Relaxed surfaces of CuLi3Ga2Al2Ge8N16 (P1)

Miller indices refer to the conventional cell with roughly a = 6.3 Å, b = 7.4 Å, c = 7.4 Å, alpha = 93.2°, beta = 90.0°, gamma = 89.9°. A slab's termination, or an adsorbate's site, needn't be the most stable one. Unless it was free, the lattice is the bulk crystal's, which may come from another functional.

A (01-1) slab (4 Al, 2 Cu, 4 Ga, 16 Ge, 6 Li and 32 N atoms), relaxed in r2SCAN with the first 32 atoms held:
64
Lattice="6.3237 0 0 -0.0123 10.217 0 0 0 23.2774" pbc="T T F"
N 1.461 1.802 9.808
N 4.829 1.868 9.778
Al 4.733 5.04 9.844
N 1.471 6.895 9.849
N 4.855 6.927 9.769
Ga 4.72 10.15 9.829
Ge 1.569 10.162 9.844
Ge 1.584 5.038 9.853
N 0.012 4.331 10.553
N 0.03 9.449 10.585
Li 3.15 2.458 10.746
Ge 6.313 2.473 10.703
Li 3.157 7.551 10.747
Ge 6.313 7.594 10.701
N 3.143 4.555 10.782
N 3.096 9.63 10.801
N 6.27 1.949 12.476
Cu 6.302 5.137 12.49
N 6.288 7.175 12.511
Li 6.308 10.088 12.547
Ge 3.154 5.056 12.56
Ge 3.135 10.138 12.584
N 3.193 1.778 12.682
N 3.163 6.914 12.722
Ga 1.562 2.48 13.446
Ge 4.74 2.469 13.432
N 4.62 4.331 13.435
Ge 4.717 7.627 13.448
N 1.681 4.418 13.501
Al 1.564 7.598 13.463
N 1.679 9.484 13.524
N 4.607 9.481 13.488
N 0.001 2.104 7.049
N 6.294 6.97 7.021
Li 0.006 5.009 7.066
Cu 0.042 0.19 7.318
N 3.187 1.776 7.35
N 3.205 6.861 7.297
Ge 3.198 0.005 7.405
Ge 3.178 5.098 7.42
Ga 1.476 7.515 7.933
Ge 4.873 7.496 7.928
Al 1.519 2.458 7.983
Ge 4.842 2.468 7.964
N 4.693 9.407 7.961
N 1.684 4.35 8.095
N 4.663 4.34 8.068
N 1.678 9.474 8.072
N 4.845 1.798 15.202
N 1.497 6.887 15.247
N 4.805 6.95 15.219
N 1.53 1.759 15.296
Ge 1.692 4.991 15.338
Ga 4.638 4.99 15.332
Ge 1.708 10.084 15.342
Al 4.654 10.109 15.318
Ge 0.027 2.552 15.831
Ge 0.006 7.682 15.823
N 0.038 4.313 15.971
N 0.015 9.443 15.954
Li 3.174 2.518 16.227
Li 3.157 7.67 16.218
N 3.167 9.631 16.221
N 3.117 4.489 16.262

A (11-1) slab (6 Al, 3 Cu, 6 Ga, 24 Ge, 9 Li and 48 N atoms), relaxed in r2SCAN with the first 32 atoms held:
96
Lattice="9.7562 0 0 4.4117 8.7076 0 0 0 25.7916" pbc="T T F"
N 8.209 1.472 11.195
Li 6.65 3.933 11.182
N 5.633 5.747 11.204
Cu 13.691 8.445 11.218
Al 6.424 0.871 11.512
N 5.328 2.41 11.541
Ga 3.772 5.226 11.518
N 12.405 6.81 11.556
Al 2.055 1.18 12.207
Ga 9.15 5.543 12.215
N 10.785 2.764 12.345
N 8.102 7.17 12.318
Ge 8.976 2.434 12.585
Ge 6.313 6.779 12.58
N 8.042 4.038 12.702
N 5.409 8.404 12.711
N 10.571 8.611 13.114
Ge 4.565 2.708 13.203
N 3.508 4.238 13.159
Ge 11.64 7.087 13.229
N 3.456 1.254 13.472
N 10.586 5.588 13.517
Ge 11.486 3.954 13.596
Ge 8.79 8.351 13.573
N 8.855 1.538 14.196
N 6.209 5.926 14.217
Ge 7.084 4.283 14.266
Ge 4.408 8.617 14.265
N 5.844 2.896 14.531
Li 6.924 1.12 14.61
Li 4.253 5.492 14.603
N 12.894 7.269 14.573
Cu 2.891 2.198 6.819
Li 10.629 6.473 6.987
N 2.554 3.965 7.118
N 9.778 8.197 7.118
N 2.322 0.554 7.403
N 9.448 4.98 7.401
Al 10.586 3.655 7.606
Ga 8.04 7.97 7.586
N 7.79 0.977 8.208
N 5.14 5.266 8.252
Ge 5.975 0.555 8.398
Al 6.031 3.708 8.434
Ge 3.33 4.912 8.434
Ga 13.102 8.097 8.489
N 5.097 2.187 8.643
N 12.137 6.512 8.611
Ge 1.586 0.901 9.022
N 10.245 2.412 8.976
Ge 8.683 5.253 8.967
N 7.592 6.762 9.024
Ge 8.474 2.174 9.429
N 7.574 3.785 9.368
N 4.956 8.108 9.423
Ge 5.846 6.469 9.461
N 3.208 4.054 10.103
N 10.33 8.45 10.125
Ge 4.06 2.398 10.162
Ge 11.119 6.775 10.163
N 9.897 5.404 10.437
N 2.784 1.072 10.465
Li 11.017 3.64 10.5
Li 8.359 8.007 10.489
Li 2.547 1.401 15.246
N 11.323 3.236 15.32
Cu 9.599 5.891 15.334
N 8.545 7.659 15.313
Ga 9.488 2.728 15.605
Al 6.753 7.06 15.621
N 8.303 4.266 15.669
N 5.638 8.589 15.655
Ga 5.042 3.034 16.315
Al 12.174 7.334 16.33
N 6.683 0.189 16.466
N 4.003 4.632 16.451
N 3.991 1.525 16.836
Ge 2.221 4.231 16.764
N 11.132 5.878 16.827
Ge 9.258 8.599 16.771
N 6.508 6.064 17.226
Ge 7.426 1.551 17.339
N 9.205 1.696 17.29
Ge 0.497 0.124 17.367
Ge 7.561 4.535 17.383
N 6.488 3.029 17.61
N 3.794 7.404 17.572
Ge 4.719 5.831 17.681
Ge 9.765 6.074 18.025
Ge 2.699 1.713 18.107
N 2.008 3.31 18.304
N 9.116 7.687 18.313
N 1.799 0.279 18.614
N 8.878 4.653 18.61
Li 9.908 3.031 18.787
Li 7.25 7.354 18.769

A (1-11) slab (6 Al, 3 Cu, 6 Ga, 24 Ge, 9 Li and 48 N atoms), relaxed in r2SCAN with the first 32 atoms held:
96
Lattice="9.7616 0 0 -4.4255 8.7128 0 0 0 25.7805" pbc="T T F"
N 7.531 2.022 11.202
Li -1.157 3.825 11.177
N 0.493 6.384 11.19
Li 1.511 8.198 11.187
N 4.621 1.026 11.546
Al 5.729 2.56 11.521
N -2.473 5.324 11.531
Ga -1.37 6.918 11.506
Ga 1.356 2.257 12.199
Al 4.022 6.603 12.217
N 0.295 0.634 12.32
N 2.996 5.021 12.34
Ge 8.248 0.996 12.561
Ge 1.189 5.362 12.571
N 0.243 3.764 12.677
N 2.934 8.075 12.691
N 5.454 3.562 13.101
N -1.643 7.909 13.141
Ge 3.844 0.721 13.202
Ge 6.524 5.086 13.199
N 2.778 2.196 13.516
N 5.425 6.547 13.473
Ge 3.678 3.823 13.591
Ge -3.423 8.166 13.577
N 8.162 1.901 14.178
N 1.08 6.201 14.214
Ge -0.706 3.538 14.252
Ge 1.956 7.84 14.254
N -1.954 4.913 14.519
N 5.081 0.455 14.561
Cu 6.127 2.205 14.552
Li -0.86 6.681 14.604
Li 2.804 1.285 6.969
Li 5.491 5.713 6.969
N 4.627 3.99 7.145
N -2.537 8.315 7.149
N 1.645 2.798 7.366
N 4.353 7.219 7.419
Ga 2.852 4.152 7.571
Al -4.238 8.534 7.624
N 7.095 2.542 8.247
N -0.039 6.847 8.231
Ge 5.273 2.918 8.406
Al -1.765 4.089 8.442
Ge -1.855 7.262 8.384
Ga 0.889 8.43 8.433
N 4.33 1.291 8.58
N -2.732 5.607 8.615
N -0.222 1.058 8.988
Ge 0.889 2.572 8.957
N 2.446 5.406 9.006
Ge 3.544 6.909 8.95
Ge 7.774 1.316 9.442
N -0.218 4.037 9.369
Ge 0.687 5.654 9.44
N 2.468 8.397 9.402
N 5.193 3.692 10.144
N -1.92 8.1 10.107
Ge 3.343 1.058 10.15
Ge 6.003 5.359 10.154
N 2.099 2.408 10.425
Cu -3.928 8.427 10.439
Li 3.232 4.17 10.479
N 4.729 6.695 10.469
Li 4.492 6.363 15.234
N 0.821 0.174 15.306
Li 1.814 2.004 15.25
N 3.457 4.53 15.32
Ga 8.721 0.714 15.619
Al 1.67 5.061 15.599
N 3.172 7.852 15.647
N 0.508 3.564 15.674
Al 4.367 0.431 16.338
Ga 6.993 4.756 16.295
N 5.95 3.127 16.362
N -1.123 7.584 16.478
Ge 4.162 3.52 16.713
Ge -2.95 7.903 16.747
N 3.276 1.881 16.81
N 5.939 6.27 16.81
N 1.397 6.077 17.195
N 8.442 1.737 17.25
Ge -0.371 6.214 17.333
Ge -0.273 3.256 17.357
Ge 2.424 7.646 17.357
N 5.749 0.371 17.559
N -1.341 4.755 17.612
Ge 6.648 1.969 17.692
Ge 2.008 1.669 18.133
Ge 4.663 6.113 18.094
N 1.304 0.072 18.311
N 4.106 4.452 18.299
N 3.745 7.526 18.589
N 0.9 2.984 18.732
Li 9.201 0.463 18.774
Cu 2.362 4.103 18.794

A (21-1) slab (8 Al, 4 Cu, 8 Ga, 32 Ge, 12 Li and 64 N atoms), relaxed in r2SCAN with the first 64 atoms held:
128
Lattice="10.217 0 0 -0.0023 12.5198 0 0 0 23.4497" pbc="T T F"
N 3.305 5.32 9.814
N 3.321 8.653 9.801
N 8.414 8.698 9.808
Al 0.07 2.349 9.888
Ga 5.176 2.365 9.89
N 8.44 5.342 9.854
Ge 0.08 5.451 9.863
Ge 5.163 5.465 9.885
Ge 0.055 8.607 9.891
Ge 5.179 8.594 9.894
Li 5.238 11.737 9.89
N 3.16 11.822 9.885
N 8.151 11.78 9.889
Cu 10.189 11.793 9.909
N 3.241 2.359 10.001
N 8.399 2.35 10.033
N 0.739 3.928 10.677
N 5.889 3.97 10.71
N 0.589 7.01 10.727
Ge 2.638 0.812 10.817
Ge 7.734 0.81 10.823
Ge 2.594 3.909 10.791
Ge 7.752 3.914 10.814
Li 2.667 7.028 10.804
N 5.663 7.006 10.772
Li 7.761 7.036 10.794
Ga 2.63 10.17 10.792
Al 7.729 10.151 10.791
N 0.781 0.929 10.914
N 5.879 0.889 10.918
N 5.844 10.039 10.861
N 0.693 10.061 10.87
N 3.311 0.844 12.538
N 8.434 0.799 12.531
N 8.416 9.986 12.545
Ge 0.075 0.74 12.625
Ge 5.168 0.753 12.622
Li 0.134 3.883 12.621
N 3.047 3.926 12.62
Cu 5.085 3.939 12.64
N 8.273 3.968 12.616
Ga 0.07 7.031 12.62
Al 5.181 7.015 12.618
N 3.334 10.008 12.585
Ge 0.057 10.131 12.616
Ge 5.191 10.117 12.593
N 8.353 7.025 12.732
N 3.294 7.016 12.764
N 0.783 8.636 13.44
N 5.85 8.594 13.408
Al 2.626 2.297 13.522
Ga 7.744 2.316 13.522
Ge 7.749 5.478 13.547
Ge 2.646 8.58 13.544
Ge 7.705 8.575 13.522
N 0.557 11.672 13.503
Li 2.655 11.702 13.525
N 5.7 11.676 13.458
Li 7.778 11.694 13.535
N 0.741 2.185 13.592
N 5.806 2.207 13.6
Ge 2.628 5.476 13.553
N 0.773 5.555 13.649
N 5.892 5.595 13.644
N 3.287 4.01 7.048
N 8.424 3.974 7.005
Li 0.125 7.049 7.132
N 3.29 0.693 7.163
N 8.388 0.67 7.166
N 3.039 7.095 7.157
N 8.404 7.143 7.171
N 3.304 10.179 7.308
N 8.337 10.18 7.252
Ge 5.007 0.8 7.36
Ge 10.095 3.931 7.391
Ge 4.967 3.951 7.366
Cu 4.942 7.079 7.434
Al 5.089 10.151 7.413
Ge 10.086 0.781 7.507
Ga 10.159 10.205 7.479
N 5.876 11.773 7.749
N 0.839 11.809 7.804
Li 2.601 2.393 7.874
Li 7.723 2.391 7.866
Al 2.649 5.505 7.941
Ga 7.806 5.555 7.892
N 0.608 2.328 8.05
N 5.744 2.34 7.955
Ge 7.805 8.539 8.03
Ge 2.655 8.569 8.039
Ge 2.689 11.747 8.027
Ge 7.724 11.738 7.997
N 0.769 5.343 8.11
N 5.855 5.381 8.099
N 0.793 8.736 8.195
N 5.928 8.749 8.182
N 3.335 2.146 15.286
N 8.471 2.167 15.344
N 3.361 5.476 15.29
N 8.467 5.509 15.289
Ge 0.131 2.355 15.361
Ge 5.218 2.385 15.373
Ge 0.12 5.398 15.447
N 3.179 8.624 15.382
N 8.193 8.629 15.358
Al 0.083 11.646 15.41
Ga 5.188 11.665 15.413
Ge 5.258 5.443 15.478
N 3.273 11.65 15.627
N 8.429 11.659 15.64
Li 5.175 8.473 15.654
Ge 2.502 0.711 15.943
Ge 7.634 0.723 15.972
N 0.752 0.741 16.123
N 5.885 0.798 16.146
Ga 2.457 6.954 16.057
Al 7.619 6.961 16.052
Cu 10.006 8.428 16.091
Ge 2.384 10.087 16.091
Ge 7.469 10.134 16.056
N 0.671 3.822 16.167
N 5.754 3.84 16.188
Li 2.623 3.887 16.272
Li 7.706 3.907 16.279
N 0.677 10.188 16.327
N 5.903 6.838 16.401
N 5.791 10.209 16.4
N 0.702 6.797 16.482
